Relaxed structures: Pnma CoB(110) on I41/amd Mo2N(001)

3 cells of CoB(110) on 4 of Mo2N(001), with [1-10] along [110]; the film is strained by +3.4% and +1.3% in the plane and −1.5% along its normal. The learned potential PET-MAD placed the film on the substrate, for up to three pairs of terminations. DFT then relaxed up to 6 Å on each side of the interface, with the rest of the substrate held and the rest of the film rigid, and the same atoms of each slab alone.

The interface (48 B, 48 Co, 48 Mo and 24 N atoms), relaxed in r2SCAN+rVV10:
168
Lattice="4.2552 4.2552 0 -8.5105 8.5105 0 0 0 34.56" pbc="T T F"
N -0.026 2.052 6.648
N -4.282 6.307 6.648
N -0.026 6.308 6.648
N -4.282 10.563 6.648
Mo -2.152 2.256 6.943
Mo 2.103 2.256 6.943
Mo -6.408 6.511 6.943
Mo -2.152 6.511 6.943
Mo -0.014 4.224 6.99
Mo -4.269 8.479 6.99
Mo -0.014 8.479 6.99
Mo -4.269 12.735 6.99
Mo -2.151 4.263 8.699
Mo 2.104 4.263 8.699
Mo -6.407 8.518 8.699
Mo -2.151 8.518 8.699
Mo -0.03 2.08 8.817
Mo -4.285 6.335 8.817
Mo -0.03 6.335 8.817
Mo -4.285 10.59 8.817
N 2.089 2.107 8.94
N -2.166 6.362 8.94
N 2.089 6.362 8.94
N -2.166 10.617 8.94
Mo -0.034 4.277 10.744
Mo 4.221 4.277 10.744
Mo -4.289 8.533 10.744
Mo -0.034 8.533 10.744
N -2.178 4.256 10.825
N 2.077 4.256 10.825
N -6.433 8.511 10.825
N -2.178 8.511 10.825
Mo -2.111 2.131 11.009
Mo -6.366 6.386 11.009
Mo -2.111 6.386 11.009
Mo -6.366 10.641 11.009
Mo -0.014 2.135 12.742
Mo -4.286 6.378 12.749
Mo 0.009 6.378 12.654
Mo -4.214 10.641 12.734
N 0.005 4.262 12.826
N -8.496 8.508 12.756
Mo -2.142 4.233 12.908
Mo 2.126 4.234 12.923
Mo -6.35 8.456 12.893
N -4.24 8.495 12.857
N 0.003 8.503 12.861
Mo -2.129 8.555 12.925
Mo -6.356 10.644 14.582
Mo -6.372 6.377 14.658
Mo -2.132 6.36 14.698
N -0.017 6.376 14.706
Mo 2.112 6.383 14.707
Mo -0.035 0.041 14.838
N -4.244 10.649 14.833
N 0.01 2.13 14.867
Mo -0.054 4.223 14.942
N -4.275 6.404 14.902
Mo -4.2 8.534 15.018
Mo -0.023 8.492 14.994
Mo 2.124 4.236 16.587
N -6.297 10.667 16.607
Mo -2.175 4.239 16.729
N -6.329 6.604 16.715
Mo -2.209 8.467 16.695
N -2.097 2.173 16.785
Mo -0.071 6.238 16.787
N -2.168 6.413 16.817
Mo -4.23 6.135 17.049
Mo -4.196 10.729 16.993
B 0.086 0.116 17.11
Mo 0.231 2.277 17.079
Mo -6.239 8.622 17.16
B 1.758 5.961 18.205
B -1.008 8.805 18.421
Co -2.064 10.551 18.561
Co 3.401 4.809 18.742
Co 0.631 7.847 18.693
Co -1.755 6.795 18.753
Co 1.053 3.978 18.865
Co -4.563 9.577 18.983
B 0.173 5.873 19.172
B -2.647 8.653 19.19
B -5.479 11.434 19.193
B -0.34 2.532 19.315
B -3.16 5.412 19.385
B -5.993 8.178 19.363
Co 1.529 1.559 19.673
Co -1.309 4.456 19.704
Co -4.092 7.238 19.729
Co 2.036 6.33 20.178
Co -3.624 11.916 20.206
Co -0.808 9.178 20.301
B -6.026 6.777 20.54
B -0.316 1.12 20.557
B -3.151 3.972 20.569
B 0.518 4.881 20.663
B -2.272 7.663 20.664
B -5.12 10.517 20.692
Co 2.451 3.883 21.02
Co -0.399 6.731 21.045
Co -3.224 9.525 21.085
Co 0.064 2.966 21.393
Co -2.772 5.795 21.448
Co -5.615 8.631 21.393
B 1.92 1.966 21.776
B -0.916 4.807 21.773
B -3.737 7.626 21.787
B -1.392 1.464 21.973
B -4.213 4.294 22.003
B -7.077 7.131 21.969
Co 0.46 0.511 22.337
Co -2.369 3.338 22.347
Co -5.218 6.208 22.366
Co 0.932 5.199 22.692
Co -1.899 8.037 22.71
Co -4.751 10.88 22.707
B 2.784 4.259 23.081
B -0.053 7.096 23.081
B -2.89 9.933 23.081
B -0.552 3.753 23.255
B -3.388 6.59 23.255
B -6.225 9.427 23.255
Co 1.361 2.807 23.638
Co -1.476 5.644 23.638
Co -4.313 8.481 23.638
Co -1.039 1.823 23.969
Co -3.875 4.66 23.969
Co -6.712 7.497 23.969
B -1.98 3.685 24.354
B -4.817 6.522 24.354
B -7.654 9.359 24.354
B 1.784 4.654 24.549
B -1.053 7.491 24.549
B -3.89 10.328 24.549
Co 3.664 3.694 24.909
Co 0.827 6.53 24.909
Co -2.01 9.367 24.909
Co -0.152 4.098 25.242
Co -2.989 6.935 25.242
Co -5.825 9.771 25.242
B 1.708 3.217 25.622
B -1.128 6.054 25.622
B -3.965 8.89 25.622
B -1.591 2.676 25.849
B -4.428 5.513 25.849
B -7.265 8.35 25.849
Co 0.266 1.686 26.128
Co -2.571 4.523 26.128
Co -5.408 7.36 26.128
Co 2.18 5.051 26.523
Co -0.657 7.888 26.523
Co -3.494 10.725 26.523
B 4.053 4.068 26.966
B 1.216 6.905 26.966
B -1.621 9.741 26.966
B 0.825 3.718 27.224
B -2.012 6.555 27.224
B -4.849 9.392 27.224
Co 2.614 2.705 27.255
Co -0.222 5.542 27.255
Co -3.059 8.378 27.255
Co -1.053 3.249 27.646
Co -3.89 6.086 27.646
Co -6.727 8.923 27.646
B 0.824 2.149 27.98
B -2.013 4.986 27.98
B -4.85 7.823 27.98

The strained slab of Pnma CoB(110) alone (48 B and 48 Co atoms), relaxed in r2SCAN+rVV10:
96
Lattice="4.2552 4.2552 0 -8.5105 8.5105 0 0 0 23.04" pbc="T T F"
B 1.735 5.887 6.679
B -1.102 8.724 6.679
B -3.939 11.561 6.679
Co 3.51 4.927 6.982
Co 0.673 7.764 6.982
Co -2.164 10.601 6.982
B 3.018 3.057 7.447
Co 1.225 4.116 7.415
B 0.181 5.894 7.447
Co -1.612 6.953 7.416
B -2.656 8.731 7.447
Co -4.448 9.79 7.416
B -0.126 2.675 7.749
B -2.963 5.512 7.749
B -5.8 8.348 7.749
Co -1.124 4.525 8.167
Co -3.961 7.362 8.167
Co -6.798 10.198 8.167
Co -1.997 2.179 8.488
Co -4.834 5.016 8.488
Co -7.67 7.853 8.488
B -0.182 1.195 8.815
B -3.018 4.032 8.815
B -5.855 6.869 8.815
B 0.716 4.997 9.067
B -2.121 7.833 9.067
B -4.957 10.67 9.067
Co 2.662 3.993 9.421
Co -0.174 6.83 9.421
Co -3.011 9.667 9.421
Co 0.227 3.05 9.774
Co -2.61 5.887 9.774
Co -5.447 8.724 9.774
B -0.737 4.915 10.157
B -3.574 7.752 10.157
B -6.411 10.589 10.157
B -1.214 1.581 10.315
B -4.051 4.417 10.315
B -6.888 7.254 10.315
Co 0.635 0.634 10.682
Co -2.202 3.471 10.682
Co -5.038 6.308 10.682
Co 1.111 5.328 11.064
Co -1.726 8.165 11.064
Co -4.563 11.002 11.064
B 2.965 4.386 11.436
B 0.129 7.222 11.436
B -2.708 10.059 11.436
B -0.37 3.88 11.61
B -3.207 6.717 11.61
B -6.044 9.554 11.61
Co 1.542 2.934 11.992
Co -1.295 5.771 11.992
Co -4.131 8.608 11.992
Co -0.857 1.95 12.323
Co -3.694 4.787 12.323
Co -6.531 7.623 12.323
B -1.799 3.812 12.709
B -4.635 6.649 12.709
B -7.472 9.486 12.709
B 1.966 4.781 12.903
B -0.871 7.618 12.903
B -3.708 10.454 12.903
Co 1.008 6.657 13.264
Co -1.829 9.494 13.264
Co -4.665 12.331 13.264
Co 0.03 4.225 13.597
Co -2.807 7.061 13.597
Co -5.644 9.898 13.597
B 1.89 3.344 13.976
B -0.947 6.18 13.976
B -3.784 9.017 13.976
B -1.41 2.803 14.204
B -4.247 5.64 14.204
B -7.084 8.477 14.204
Co 0.447 1.813 14.482
Co -2.39 4.649 14.482
Co -5.226 7.486 14.482
Co 2.361 5.178 14.878
Co -0.475 8.015 14.878
Co -3.312 10.852 14.878
B 1.397 7.031 15.32
B -1.439 9.868 15.32
B -4.276 12.705 15.32
Co 2.796 2.831 15.609
B 1.006 3.845 15.579
Co -0.041 5.668 15.609
B -1.831 6.682 15.579
Co -2.878 8.505 15.609
B -4.667 9.519 15.579
Co -0.872 3.376 16.001
Co -3.708 6.213 16.001
Co -6.545 9.05 16.001
B 1.006 2.276 16.334
B -1.831 5.113 16.334
B -4.668 7.95 16.334

The interface (48 B, 48 Co, 48 Mo and 24 N atoms), relaxed in r2SCAN+rVV10:
168
Lattice="4.2552 4.2552 0 -8.5105 8.5105 0 0 0 34.56" pbc="T T F"
N -0.026 2.052 6.724
N -4.282 6.307 6.724
N -0.026 6.308 6.724
N -4.282 10.563 6.724
Mo -2.152 2.256 7.019
Mo 2.103 2.256 7.019
Mo -6.408 6.511 7.019
Mo -2.152 6.511 7.019
Mo -0.014 4.224 7.067
Mo -4.269 8.479 7.067
Mo -0.014 8.479 7.067
Mo -4.269 12.735 7.067
Mo -2.151 4.263 8.776
Mo 2.104 4.263 8.776
Mo -6.407 8.518 8.776
Mo -2.151 8.518 8.776
Mo -0.03 2.08 8.894
Mo -4.285 6.335 8.894
Mo -0.03 6.335 8.894
Mo -4.285 10.59 8.894
N 2.089 2.107 9.016
N -2.166 6.362 9.016
N 2.089 6.362 9.016
N -2.166 10.617 9.016
Mo -0.034 4.277 10.821
Mo 4.221 4.277 10.821
Mo -4.289 8.533 10.821
Mo -0.034 8.533 10.821
N -2.178 4.256 10.902
N 2.077 4.256 10.902
N -6.433 8.511 10.902
N -2.178 8.511 10.902
Mo -2.111 2.131 11.086
Mo -6.366 6.386 11.086
Mo -2.111 6.386 11.086
Mo -6.366 10.641 11.086
Mo -4.277 6.377 12.742
Mo -0.019 6.385 12.74
Mo -4.29 10.629 12.698
Mo -0.015 2.137 12.76
N -4.242 4.259 12.945
N 0.007 4.269 12.913
N -4.219 8.49 12.93
N -4.233 12.739 12.9
Mo -2.116 4.248 12.988
Mo 2.155 4.227 12.982
Mo -6.343 8.515 12.982
Mo -2.102 8.49 13.01
Mo -6.385 10.6 14.631
N -4.205 10.619 14.732
N 0.047 2.137 14.845
N -4.246 6.392 14.832
N 0.029 6.396 14.828
Mo -2.095 2.151 14.865
Mo 0.073 4.239 15.043
Mo -2.102 6.405 14.956
Mo -8.397 8.556 14.993
Mo -4.176 4.267 15.068
Mo -6.386 6.406 15.07
Mo -4.221 8.505 15.055
N 2.094 2.184 16.632
Mo 2.182 4.247 16.66
Mo -2.016 4.182 16.834
Mo -2.067 8.549 16.752
Mo -4.395 10.663 16.802
N -1.643 2.132 16.855
Mo -3.972 6.284 16.93
Mo 0.205 6.439 16.93
Mo -6.438 8.647 16.857
N -1.908 6.375 17.098
N -6.074 6.607 17.254
Mo 0.28 2.378 17.561
B 0.116 0.3 18.546
Co 2.304 5.713 18.576
B -5.587 6.004 18.623
B -1.903 6.915 18.615
Co -0.367 8.473 18.567
Co -3.168 11.276 18.596
B 0.937 4.225 18.735
B -2.904 3.268 18.803
B -4.72 9.793 18.873
Co 2.916 3.211 19.189
Co -2.845 8.809 19.243
Co -0.061 6.02 19.391
Co -0.998 3.71 19.481
Co -3.77 6.514 19.578
Co -6.593 9.362 19.556
B 0.949 2.765 19.868
B -1.946 5.616 19.91
B -4.743 8.382 19.912
B -0.968 9.361 20.207
B -3.798 12.237 20.185
B 1.857 6.579 20.263
Co -0.449 1.323 20.482
Co -3.297 4.158 20.602
Co -6.093 6.968 20.557
Co 1.405 4.576 20.838
Co -1.478 7.458 20.93
Co -4.293 10.272 20.88
B 3.259 3.639 21.256
B 0.417 6.481 21.331
B -2.419 9.305 21.284
B -0.056 3.145 21.395
B -2.896 5.991 21.442
B -5.74 8.817 21.418
Co 1.794 2.186 21.762
Co -1.016 5.018 21.752
Co -3.884 7.861 21.783
Co -1.975 2.624 22.202
Co -4.817 5.464 22.2
Co -7.66 8.308 22.174
B -0.124 1.675 22.529
B -2.948 4.52 22.57
B -5.798 7.352 22.552
B 0.805 5.404 22.726
B -2.042 8.261 22.725
B -4.881 11.101 22.711
Co 2.656 4.448 23.092
Co -0.181 7.285 23.092
Co -3.017 10.122 23.092
Co 0.279 3.492 23.461
Co -2.558 6.329 23.461
Co -5.395 9.165 23.461
B 2.179 2.535 23.814
B -0.658 5.372 23.814
B -3.495 8.209 23.814
B -1.165 2.026 23.997
B -4.002 4.863 23.997
B -6.838 7.699 23.997
Co 0.718 1.101 24.36
Co -2.119 3.937 24.36
Co -4.955 6.774 24.36
Co 1.18 5.797 24.741
Co -1.657 8.634 24.741
Co -4.493 11.471 24.741
B 3.043 4.85 25.134
B 0.206 7.686 25.134
B -2.63 10.523 25.134
B -0.279 4.38 25.268
B -3.115 7.217 25.268
B -5.952 10.054 25.268
Co 1.621 3.416 25.592
Co -1.216 6.253 25.592
Co -4.053 9.09 25.592
Co -0.842 2.424 26.004
Co -3.679 5.261 26.004
Co -6.516 8.098 26.004
B 1.067 1.456 26.335
B -1.77 4.293 26.335
B -4.607 7.129 26.335
B 2.073 5.273 26.717
B -0.763 8.11 26.717
B -3.6 10.947 26.717
Co 3.896 4.298 26.925
Co 1.059 7.134 26.925
Co -1.778 9.971 26.925
Co 0.153 4.781 27.184
Co -2.684 7.617 27.184
Co -5.521 10.454 27.184
B 2.007 3.744 27.599
B -0.83 6.581 27.599
B -3.666 9.418 27.599
B -1.242 3.439 27.791
B -4.079 6.276 27.791
B -6.915 9.113 27.791
Co 0.613 2.43 27.922
Co -2.224 5.267 27.922
Co -5.061 8.103 27.922

The strained slab of Pnma CoB(110) alone (48 B and 48 Co atoms), relaxed in r2SCAN+rVV10:
96
Lattice="4.2552 4.2552 0 -8.5105 8.5105 0 0 0 22.4" pbc="T T F"
Co 2.457 5.616 6.502
Co -0.38 8.453 6.502
Co -3.216 11.29 6.502
B 0.034 0.345 6.669
B -2.803 3.182 6.669
B -5.64 6.019 6.669
B 1.063 4.305 6.86
B -1.774 7.142 6.86
B -4.61 9.979 6.86
Co 2.911 3.261 7.275
Co 0.074 6.098 7.275
Co -2.763 8.934 7.275
Co -0.818 3.754 7.529
Co -3.655 6.591 7.529
Co -6.492 9.428 7.529
B 0.976 2.78 7.748
B -1.861 5.617 7.748
B -4.698 8.454 7.748
B -2.249 2.317 8.118
B -5.086 5.153 8.118
B -7.923 7.99 8.118
Co -0.37 1.345 8.439
Co -3.207 4.182 8.439
Co -6.044 7.018 8.439
Co 1.426 4.646 8.864
Co -1.411 7.483 8.864
Co -4.247 10.32 8.864
B 3.328 3.676 9.209
B 0.491 6.513 9.209
B -2.346 9.35 9.209
B -0.008 3.186 9.329
B -2.844 6.023 9.328
B -5.681 8.86 9.328
Co 1.855 2.25 9.702
Co -0.981 5.087 9.702
Co -3.818 7.923 9.702
Co -1.914 2.682 10.104
Co -4.75 5.518 10.104
Co -7.587 8.355 10.104
B -0.051 1.734 10.467
B -2.888 4.571 10.467
B -5.725 7.408 10.467
B 0.863 5.486 10.659
B -1.974 8.322 10.659
B -4.81 11.159 10.659
Co 2.731 4.508 11.018
Co -0.106 7.345 11.018
Co -2.942 10.182 11.018
Co 0.353 3.552 11.388
Co -2.483 6.389 11.388
Co -5.32 9.226 11.388
B 2.254 2.595 11.741
B -0.583 5.432 11.741
B -3.42 8.269 11.741
B -1.09 2.086 11.924
B -3.927 4.923 11.924
B -6.763 7.76 11.924
Co 0.793 1.161 12.286
Co -2.044 3.998 12.286
Co -4.88 6.834 12.286
Co 1.255 5.857 12.667
Co -1.582 8.694 12.667
Co -4.419 11.531 12.667
B 3.118 4.91 13.06
B 0.281 7.746 13.06
B -2.556 10.583 13.06
B -0.204 4.44 13.195
B -3.041 7.277 13.195
B -5.878 10.114 13.195
Co 1.696 3.476 13.518
Co -1.141 6.313 13.518
Co -3.978 9.15 13.518
Co -0.767 2.484 13.93
Co -3.604 5.321 13.93
Co -6.441 8.158 13.93
B 1.141 1.516 14.262
B -1.696 4.353 14.262
B -4.532 7.189 14.262
B 2.148 5.334 14.643
B -0.689 8.17 14.643
B -3.525 11.007 14.643
Co 3.97 4.358 14.852
Co 1.134 7.194 14.852
Co -1.703 10.031 14.852
Co 0.228 4.841 15.11
Co -2.609 7.677 15.11
Co -5.446 10.514 15.11
B 2.082 3.804 15.525
B -0.755 6.641 15.525
B -3.592 9.478 15.525
B -1.167 3.499 15.718
B -4.004 6.336 15.718
B -6.841 9.173 15.718
Co 0.687 2.49 15.848
Co -2.149 5.327 15.848
Co -4.986 8.164 15.848
